Relaxed structures from a DFT study of C on As's site at the Ga core of the 30° Shockley partial in GaAs (F-43m)

They can include metastable forms and reference structures, such as a clean host or a free molecule. Learned potentials proposed many of the starting structures, and made any amorphous part.

The defect in the dipole's cell (As287CGa288, charge +1), relaxed in r2SCAN:
576
Lattice="21.4436 -19.6645 0.9696 20.3312 19.6645 -0.8532 0 0 16.0337" pbc="T T T"
As 12.493 9.411 -0.361
Ga 28.756 10.161 -0.252
As 17.201 6.135 -0.185
Ga 19.524 6.941 -0.153
Ga 26.527 6.927 -0.169
As 19.493 9.396 -0.168
As 26.441 9.376 -0.205
Ga 14.828 10.219 -0.236
Ga 21.813 10.203 -0.162
As 14.853 12.683 -0.207
Ga 24.122 13.469 -0.156
As 21.924 2.855 -0.068
Ga 17.264 3.683 -0.117
Ga 24.235 3.672 -0.09
As 24.199 6.123 -0.138
As 21.809 12.66 -0.13
Ga 17.185 13.49 -0.139
As 17.249 15.949 -0.051
As 24.14 15.927 -0.082
Ga 19.581 16.777 -0.028
As 12.969 -0.46 0.143
Ga 15.214 0.413 0.055
Ga 22.034 0.401 0.051
Ga 26.864 -2.854 0.239
Ga 12.987 -2.924 0.29
As 29.293 -6.933 0.403
As 31.637 -3.579 0.396
Ga 10.732 -6.318 0.473
Ga 31.62 -6.062 0.496
As 10.758 -3.905 0.475
As 8.406 -7.053 0.606
Ga 6.105 -2.909 0.714
Ga 33.984 -2.783 0.86
As 6.141 -0.432 0.855
Ga 3.904 0.441 0.963
As 41.221 -0.422 1.097
Ga 38.929 0.415 1.163
As 4.217 2.884 1.2
As 34.134 -0.333 1.283
Ga 6.58 3.688 1.263
As 6.634 6.146 1.368
Ga 34.468 3.778 1.495
As 34.439 6.207 1.614
Ga 8.98 6.933 1.556
Ga 11.327 10.258 1.617
As 11.427 2.81 1.682
As 32.161 3.084 1.734
As 13.69 6.133 1.721
As 29.919 9.342 1.732
As 9.582 -0.626 1.763
Ga 13.743 3.676 1.798
As 27.716 6.14 1.83
Ga 16.02 6.948 1.804
As 16.001 9.406 1.782
As 22.97 9.387 1.838
Ga 18.328 10.213 1.833
Ga 25.286 10.19 1.808
As 25.269 12.645 1.829
As 18.436 2.858 1.912
As 25.398 2.858 1.917
Ga 20.751 3.671 1.922
Ga 27.697 3.692 1.873
As 20.69 6.125 1.86
Ga 23.009 6.932 1.852
As 18.34 12.672 1.868
Ga 20.662 13.485 1.885
As 30.049 -0.389 1.96
Ga 25.533 0.409 2.017
Ga 30.101 6.869 2.01
As 20.71 15.944 1.97
Ga 23.028 16.772 1.95
As 16.278 -0.417 2.115
As 23.228 -0.417 2.053
Ga 11.765 0.395 2.076
Ga 18.577 0.408 2.072
As 18.722 -16.786 2.206
Ga 21.033 -15.955 2.17
As 21.045 -3.684 2.193
Ga 16.408 -2.872 2.219
Ga 23.36 -2.868 2.195
As 21.096 -13.5 2.253
Ga 16.425 -12.674 2.339
Ga 23.418 -12.682 2.261
As 16.488 -10.226 2.341
As 23.447 -10.225 2.291
Ga 18.798 -9.411 2.295
Ga 25.773 -9.41 2.334
As 18.785 -6.956 2.277
As 25.768 -6.952 2.308
Ga 21.098 -6.139 2.261
As 14.116 -3.71 2.309
As 28.056 -3.669 2.286
Ga 30.374 -2.803 2.324
Ga 14.152 -6.168 2.356
Ga 28.094 -6.127 2.38
Ga 9.558 -3.015 2.406
Ga 32.148 0.73 2.383
As 30.448 -10.255 2.484
Ga 11.866 -9.454 2.488
As 11.862 -7.009 2.498
As 32.79 -6.928 2.535
Ga 7.244 -6.216 2.61
As 7.254 -3.767 2.663
Ga 7.494 0.412 2.744
Ga 35.129 -6.137 2.752
As 35.181 -3.673 2.842
Ga 37.537 -2.883 2.928
As 2.832 -0.426 2.972
Ga 0.548 0.422 3.033
As 37.772 -0.429 3.145
Ga 35.487 0.39 3.248
As 7.794 2.827 3.257
As 35.599 2.872 3.457
Ga 10.169 3.588 3.608
As 10.162 6.074 3.594
Ga 32.989 6.868 3.594
As 12.493 9.409 3.648
Ga 31.097 4.218 3.689
C 31.06 6.234 3.671
Ga 12.492 6.933 3.699
Ga 28.768 10.21 3.714
As 14.928 2.856 3.847
As 28.92 2.936 3.845
As 17.194 6.129 3.825
Ga 26.491 6.923 3.802
As 19.493 9.396 3.839
As 26.452 9.384 3.792
Ga 14.825 10.225 3.772
Ga 21.813 10.206 3.845
As 14.843 12.691 3.8
Ga 24.137 13.481 3.85
As 21.922 2.853 3.936
Ga 17.255 3.673 3.896
Ga 24.228 3.67 3.912
As 24.172 6.123 3.854
Ga 19.519 6.938 3.856
As 21.82 12.666 3.877
Ga 17.176 13.491 3.873
As 24.183 15.943 3.923
Ga 22.064 0.401 4.045
Ga 28.948 0.447 3.983
As 17.231 15.95 3.967
Ga 19.56 16.775 3.985
As 19.767 -0.421 4.066
As 26.66 -0.391 4.061
Ga 15.057 0.41 4.089
As 22.179 -16.781 4.169
Ga 17.561 -15.959 4.223
Ga 24.509 -15.951 4.179
As 17.571 -3.703 4.219
As 24.543 -3.677 4.222
Ga 19.874 -2.877 4.187
As 12.733 -0.437 4.198
As 17.621 -13.502 4.3
As 24.578 -13.496 4.268
Ga 19.932 -12.681 4.263
Ga 26.913 -12.682 4.332
As 19.961 -10.224 4.294
Ga 22.279 -9.407 4.291
As 15.309 -7.001 4.342
As 22.269 -6.95 4.273
Ga 17.612 -6.163 4.282
Ga 24.591 -6.134 4.297
Ga 12.941 -2.888 4.3
Ga 26.865 -2.842 4.255
As 13.003 -10.329 4.442
As 26.949 -10.22 4.352
Ga 15.299 -9.467 4.353
As 29.298 -6.929 4.409
As 31.656 -3.575 4.399
Ga 29.283 -9.403 4.461
Ga 10.674 -6.148 4.486
Ga 31.627 -6.06 4.501
As 10.638 -3.665 4.498
As 8.389 -7.004 4.599
Ga 6.174 -2.911 4.716
As 6.416 -0.443 4.815
Ga 34.027 -2.82 4.852
Ga 4.092 0.415 4.935
Ga 32.231 0.726 4.862
As 41.146 -0.423 5.124
Ga 38.856 0.42 5.2
As 4.246 2.873 5.198
As 34.346 -0.399 5.275
Ga 6.595 3.678 5.258
As 6.644 6.14 5.365
Ga 30.115 6.867 5.357
Ga 34.492 3.772 5.485
As 34.453 6.205 5.494
As 32.186 3.065 5.582
Ga 8.985 6.932 5.558
Ga 11.327 10.259 5.625
As 11.385 2.786 5.714
As 13.678 6.116 5.734
As 29.92 9.338 5.665
Ga 13.723 3.652 5.816
Ga 27.685 3.702 5.806
As 27.729 6.148 5.755
Ga 16.011 6.938 5.813
As 15.997 9.4 5.787
As 22.969 9.385 5.844
Ga 18.326 10.208 5.84
Ga 25.285 10.185 5.798
As 25.263 12.639 5.841
As 18.441 2.859 5.918
As 25.389 2.859 5.92
Ga 20.755 3.671 5.929
As 20.691 6.124 5.868
Ga 23.008 6.93 5.856
As 18.342 12.668 5.871
Ga 20.664 13.484 5.888
Ga 23.035 16.778 5.943
As 30.254 -0.329 5.957
Ga 18.595 0.408 6.043
Ga 25.493 0.409 6.048
As 20.717 15.944 5.967
As 16.303 -0.422 6.062
As 23.2 -0.419 6.076
As 18.705 -16.783 6.216
Ga 21.022 -15.952 6.18
As 21.041 -3.686 6.206
Ga 16.41 -2.877 6.21
Ga 23.355 -2.87 6.205
As 21.09 -13.498 6.26
Ga 16.436 -12.669 6.291
Ga 23.413 -12.674 6.27
As 16.49 -10.222 6.348
As 23.448 -10.218 6.298
Ga 18.799 -9.409 6.301
Ga 25.776 -9.403 6.343
As 18.783 -6.955 6.289
As 25.777 -6.942 6.316
Ga 14.158 -6.172 6.343
Ga 21.096 -6.141 6.27
As 14.119 -3.715 6.284
As 28.082 -3.648 6.29
Ga 30.406 -2.765 6.318
Ga 11.626 0.384 6.273
Ga 11.866 -9.455 6.42
As 11.866 -7.011 6.434
Ga 28.107 -6.113 6.385
As 30.449 -10.256 6.49
As 32.788 -6.928 6.545
Ga 7.237 -6.227 6.627
Ga 9.525 -3.013 6.623
As 7.228 -3.783 6.712
Ga 35.126 -6.139 6.77
As 35.17 -3.676 6.872
Ga 37.521 -2.874 6.949
As 2.869 -0.418 6.91
Ga 7.351 0.432 6.946
Ga 0.578 0.423 6.988
As 37.697 -0.413 7.199
As 9.517 -0.618 7.254
Ga 35.396 0.447 7.335
As 7.756 2.853 7.286
As 35.585 2.902 7.477
Ga 10.147 3.605 7.631
As 10.153 6.085 7.606
As 31.055 6.191 7.578
Ga 33.363 6.971 7.558
Ga 31.101 3.751 7.663
Ga 12.488 6.936 7.709
As 12.493 9.41 7.656
Ga 28.758 10.158 7.682
As 28.823 2.894 7.831
As 17.199 6.136 7.833
As 24.197 6.124 7.847
Ga 26.527 6.926 7.766
As 19.493 9.396 7.848
As 26.443 9.375 7.792
Ga 14.828 10.219 7.78
As 14.852 12.682 7.806
Ga 29.003 0.455 7.916
As 14.949 2.853 7.853
As 21.922 2.855 7.946
Ga 17.263 3.683 7.9
Ga 24.232 3.673 7.917
Ga 19.523 6.941 7.864
Ga 21.813 10.203 7.851
As 21.808 12.66 7.887
Ga 17.185 13.488 7.877
Ga 24.121 13.469 7.857
As 24.139 15.927 7.935
As 26.704 -0.405 8.037
As 17.25 15.947 7.964
Ga 19.581 16.778 7.989
As 19.728 -0.413 8.083
Ga 15.214 0.413 8.071
Ga 22.033 0.402 8.063
As 22.186 -16.782 8.167
Ga 17.561 -15.954 8.237
Ga 24.516 -15.954 8.176
As 17.562 -3.685 8.229
As 24.543 -3.682 8.227
Ga 19.868 -2.867 8.196
As 12.969 -0.46 8.159
As 17.598 -13.498 8.29
As 24.581 -13.499 8.267
Ga 19.919 -12.683 8.265
Ga 26.917 -12.693 8.333
As 19.96 -10.226 8.3
Ga 22.278 -9.41 8.299
As 22.27 -6.953 8.28
Ga 17.616 -6.142 8.291
Ga 24.591 -6.138 8.303
Ga 12.987 -2.924 8.303
Ga 26.864 -2.853 8.255
As 13.021 -10.234 8.436
As 26.949 -10.228 8.358
Ga 15.323 -9.419 8.36
As 15.311 -6.963 8.352
As 29.293 -6.933 8.418
As 31.641 -3.582 8.41
Ga 29.282 -9.408 8.467
Ga 10.732 -6.317 8.481
Ga 31.621 -6.064 8.511
As 10.758 -3.905 8.49
As 8.407 -7.055 8.589
Ga 6.104 -2.909 8.732
Ga 33.995 -2.807 8.875
As 6.14 -0.432 8.874
Ga 3.903 0.441 8.98
As 41.219 -0.421 9.112
Ga 38.928 0.415 9.175
As 4.215 2.885 9.217
As 34.161 -0.367 9.302
Ga 6.578 3.687 9.281
As 6.631 6.145 9.386
Ga 34.483 3.749 9.518
As 34.518 6.187 9.557
Ga 8.978 6.932 9.574
Ga 29.928 6.983 9.638
Ga 11.326 10.256 9.634
As 11.427 2.809 9.7
As 32.187 2.989 9.685
As 13.691 6.133 9.739
As 29.902 9.421 9.7
As 9.582 -0.627 9.782
Ga 13.743 3.675 9.816
As 27.639 6.129 9.797
Ga 16.021 6.948 9.823
As 16.002 9.407 9.799
Ga 25.289 10.188 9.808
As 25.272 12.642 9.841
As 18.438 2.86 9.929
As 25.391 2.856 9.928
Ga 20.754 3.672 9.938
Ga 27.695 3.675 9.86
As 20.701 6.126 9.872
Ga 23.024 6.931 9.856
As 22.974 9.385 9.85
Ga 18.329 10.213 9.85
As 18.341 12.672 9.885
Ga 20.663 13.484 9.902
As 30.04 -0.411 9.97
Ga 25.524 0.404 10.028
As 20.71 15.943 9.987
Ga 23.029 16.77 9.967
As 16.279 -0.414 10.132
As 23.222 -0.418 10.067
Ga 11.765 0.394 10.093
Ga 18.579 0.41 10.088
As 18.72 -16.785 10.219
Ga 21.032 -15.955 10.185
As 21.044 -3.684 10.208
Ga 16.41 -2.869 10.234
Ga 23.358 -2.87 10.21
As 21.088 -13.5 10.261
Ga 16.486 -12.671 10.326
Ga 23.413 -12.684 10.274
As 23.444 -10.227 10.306
Ga 18.805 -9.407 10.308
Ga 25.77 -9.414 10.35
As 18.788 -6.953 10.292
As 25.765 -6.957 10.324
Ga 21.1 -6.139 10.276
As 14.117 -3.706 10.324
As 28.051 -3.679 10.302
Ga 30.372 -2.821 10.339
As 16.497 -10.221 10.352
Ga 14.156 -6.163 10.368
Ga 28.091 -6.135 10.396
Ga 9.559 -3.018 10.421
Ga 32.165 0.654 10.4
As 30.446 -10.256 10.501
Ga 11.885 -9.453 10.474
As 11.864 -7.007 10.509
As 32.79 -6.932 10.551
Ga 7.251 -6.232 10.612
As 7.257 -3.78 10.675
Ga 35.132 -6.149 10.77
Ga 7.494 0.41 10.762
As 35.188 -3.689 10.86
Ga 37.542 -2.889 10.946
As 2.831 -0.427 10.989
Ga 0.547 0.422 11.05
As 37.787 -0.434 11.164
Ga 35.501 0.369 11.27
As 7.793 2.826 11.274
As 35.611 2.855 11.477
Ga 10.168 3.587 11.625
As 10.161 6.073 11.611
Ga 33.374 6.982 11.582
Ga 31.092 3.846 11.704
As 31.046 6.259 11.693
Ga 12.492 6.933 11.716
As 12.493 9.409 11.666
Ga 28.751 10.205 11.731
As 17.203 6.13 11.842
Ga 26.488 6.94 11.815
As 26.443 9.391 11.809
Ga 14.825 10.223 11.791
As 14.844 12.688 11.822
As 14.93 2.856 11.864
As 28.847 2.858 11.86
Ga 17.258 3.674 11.913
Ga 24.233 3.669 11.929
As 24.177 6.123 11.87
Ga 19.532 6.938 11.874
As 19.498 9.395 11.856
Ga 21.82 10.203 11.861
As 21.824 12.663 11.894
Ga 17.177 13.489 11.891
Ga 24.142 13.476 11.866
As 24.186 15.939 11.94
Ga 28.916 0.38 11.997
As 21.926 2.855 11.953
As 17.232 15.948 11.987
Ga 19.56 16.775 12.003
As 19.769 -0.415 12.083
As 26.629 -0.423 12.076
Ga 15.058 0.41 12.106
Ga 22.066 0.404 12.063
As 22.176 -16.781 12.186
Ga 17.57 -15.961 12.241
Ga 24.507 -15.952 12.197
As 17.578 -3.689 12.236
As 24.531 -3.691 12.238
Ga 19.88 -2.869 12.204
As 12.734 -0.437 12.215
As 17.631 -13.504 12.318
As 24.571 -13.497 12.285
Ga 19.94 -12.683 12.28
Ga 26.907 -12.684 12.348
As 19.961 -10.226 12.311
Ga 22.277 -9.411 12.308
As 22.264 -6.955 12.29
Ga 17.63 -6.144 12.298
Ga 24.586 -6.145 12.314
Ga 12.941 -2.888 12.317
Ga 26.85 -2.866 12.272
As 26.946 -10.222 12.369
Ga 15.347 -9.417 12.37
As 15.328 -6.966 12.359
As 29.296 -6.933 12.426
As 31.657 -3.582 12.417
As 13.05 -10.246 12.456
Ga 29.281 -9.406 12.478
Ga 10.678 -6.153 12.502
Ga 31.626 -6.065 12.518
As 10.639 -3.67 12.515
As 8.392 -7.009 12.615
Ga 6.18 -2.924 12.733
As 6.417 -0.452 12.832
Ga 34.035 -2.843 12.87
Ga 32.25 0.652 12.883
Ga 4.093 0.411 12.951
As 41.149 -0.423 13.143
Ga 38.86 0.419 13.222
As 4.246 2.871 13.214
As 34.377 -0.431 13.3
Ga 6.594 3.678 13.274
As 6.641 6.14 13.381
Ga 34.505 3.755 13.497
As 34.526 6.192 13.573
Ga 8.983 6.932 13.574
Ga 11.326 10.259 13.642
As 11.385 2.786 13.731
As 32.225 2.975 13.664
As 29.9 9.426 13.734
Ga 13.724 3.651 13.833
As 13.68 6.116 13.75
As 27.636 6.132 13.821
Ga 16.014 6.938 13.829
Ga 29.927 6.989 13.772
As 15.999 9.399 13.805
Ga 25.287 10.184 13.831
As 18.445 2.86 13.935
As 25.386 2.855 13.942
Ga 20.759 3.672 13.948
Ga 27.688 3.679 13.855
As 20.704 6.126 13.889
Ga 23.026 6.929 13.885
As 22.973 9.383 13.865
Ga 18.328 10.207 13.856
As 25.266 12.636 13.862
As 18.344 12.667 13.889
Ga 20.666 13.483 13.904
As 30.24 -0.352 13.967
As 20.719 15.942 13.984
Ga 23.037 16.776 13.96
As 16.305 -0.42 14.079
As 23.197 -0.421 14.095
Ga 18.597 0.41 14.061
Ga 25.489 0.402 14.069
As 18.708 -16.783 14.238
Ga 21.023 -15.952 14.199
As 21.041 -3.685 14.224
Ga 16.412 -2.874 14.229
Ga 23.353 -2.872 14.224
As 21.084 -13.498 14.286
Ga 16.492 -12.668 14.339
Ga 23.409 -12.676 14.291
As 23.445 -10.22 14.317
Ga 18.806 -9.406 14.321
As 18.786 -6.952 14.307
As 25.774 -6.947 14.333
Ga 21.098 -6.14 14.289
As 14.12 -3.711 14.302
As 28.074 -3.659 14.307
Ga 30.399 -2.783 14.337
Ga 11.626 0.383 14.289
As 16.5 -10.218 14.37
Ga 25.773 -9.406 14.361
Ga 14.161 -6.166 14.365
Ga 28.103 -6.12 14.403
As 30.448 -10.256 14.507
Ga 11.885 -9.455 14.467
As 11.868 -7.011 14.455
As 32.787 -6.929 14.564
Ga 9.526 -3.016 14.64
Ga 7.245 -6.244 14.657
As 7.232 -3.795 14.732
Ga 35.125 -6.141 14.793
As 35.168 -3.679 14.901
As 2.87 -0.419 14.927
Ga 37.519 -2.875 14.968
Ga 0.58 0.422 15.007
Ga 7.352 0.431 14.96
As 37.701 -0.414 15.221
As 9.517 -0.62 15.269
As 7.756 2.852 15.301
Ga 35.403 0.451 15.36
As 35.589 2.907 15.502
Ga 10.147 3.605 15.647
As 10.153 6.085 15.621
Ga 33.361 6.971 15.607
Ga 31.104 3.753 15.706
Ga 12.489 6.936 15.724
As 31.059 6.194 15.791
Ga 29.007 0.452 15.934
As 14.949 2.853 15.87
As 28.828 2.892 15.87
As 19.729 -0.413 16.102
As 26.706 -0.406 16.055
As 22.187 -16.782 16.185
Ga 24.518 -15.955 16.194
As 17.562 -3.685 16.247
As 24.543 -3.682 16.245
Ga 19.868 -2.867 16.214
Ga 17.564 -15.952 16.26
As 24.582 -13.499 16.285
Ga 19.921 -12.682 16.301
As 19.961 -10.226 16.323
Ga 22.279 -9.409 16.319
As 22.27 -6.953 16.299
Ga 17.616 -6.142 16.309
Ga 24.592 -6.138 16.321
As 17.602 -13.497 16.351
Ga 26.918 -12.693 16.35
As 26.949 -10.228 16.375
Ga 15.324 -9.419 16.382
As 15.311 -6.963 16.372
As 13.023 -10.233 16.476
Ga 29.282 -9.407 16.485
